Relaxed structures from a DFT study of gaseous Al(NMe2)3; name: tris(dimethylamido)aluminium

They can include metastable forms and fragments. An ion may have rearranged or come apart. Learned potentials proposed many of the starting structures.

The cation of Al(NMe2)3 (1 Al, 6 C, 18 H and 3 N atoms, charge +1, doublet), relaxed in ωB97X-D3(BJ):
28
pbc="F F F"
Al 0.17 0.09 -0.133
C 1.719 2.419 -0.133
N 0.939 1.452 0.636
C 0.989 1.703 2.07
H 1.638 2.22 -1.213
H 1.354 3.446 0.044
H 2.788 2.385 0.141
H 2.027 1.672 2.446
H 0.419 0.944 2.63
H 0.572 2.696 2.318
C -1.35 -2.082 1.182
N -1.227 -0.661 0.976
C -2.201 0.169 1.638
H -0.719 -2.636 0.476
H -2.404 -2.399 1.098
H -1.024 -2.312 2.216
H -2.353 -0.163 2.679
H -1.903 1.225 1.604
H -3.171 0.05 1.115
C -0.717 -1.553 -2.287
N 0.327 -0.771 -1.64
C 1.539 -0.668 -2.452
H -0.386 -2.591 -2.471
H -1.002 -1.115 -3.26
H -1.63 -1.591 -1.67
H 2.318 -0.096 -1.925
H 1.95 -1.669 -2.67
H 1.338 -0.165 -3.415

The anion of Al(NMe2)3 (1 Al, 6 C, 18 H and 3 N atoms, charge -1, doublet), relaxed in ωB97X-D3(BJ):
28
pbc="F F F"
Al 0.488 -0.425 0.315
C 1.271 2.298 -0.318
N 0.9 1.337 0.682
C 1.184 1.793 2.014
H 1.027 1.915 -1.322
H 0.737 3.269 -0.19
H 2.361 2.543 -0.306
H 2.262 2.032 2.173
H 0.916 1.019 2.752
H 0.615 2.716 2.276
C -1.663 -2.178 1.101
N -1.182 -0.829 0.99
C -2.02 0.111 1.681
H -0.979 -2.875 0.588
H -2.674 -2.307 0.647
H -1.747 -2.526 2.158
H -2.101 -0.098 2.775
H -1.62 1.131 1.564
H -3.065 0.113 1.29
C -0.588 -1.22 -2.261
N 0.528 -0.721 -1.507
C 1.753 -0.749 -2.256
H -0.451 -2.278 -2.592
H -0.771 -0.628 -3.188
H -1.505 -1.177 -1.652
H 2.593 -0.392 -1.636
H 2.024 -1.772 -2.609
H 1.71 -0.103 -3.165
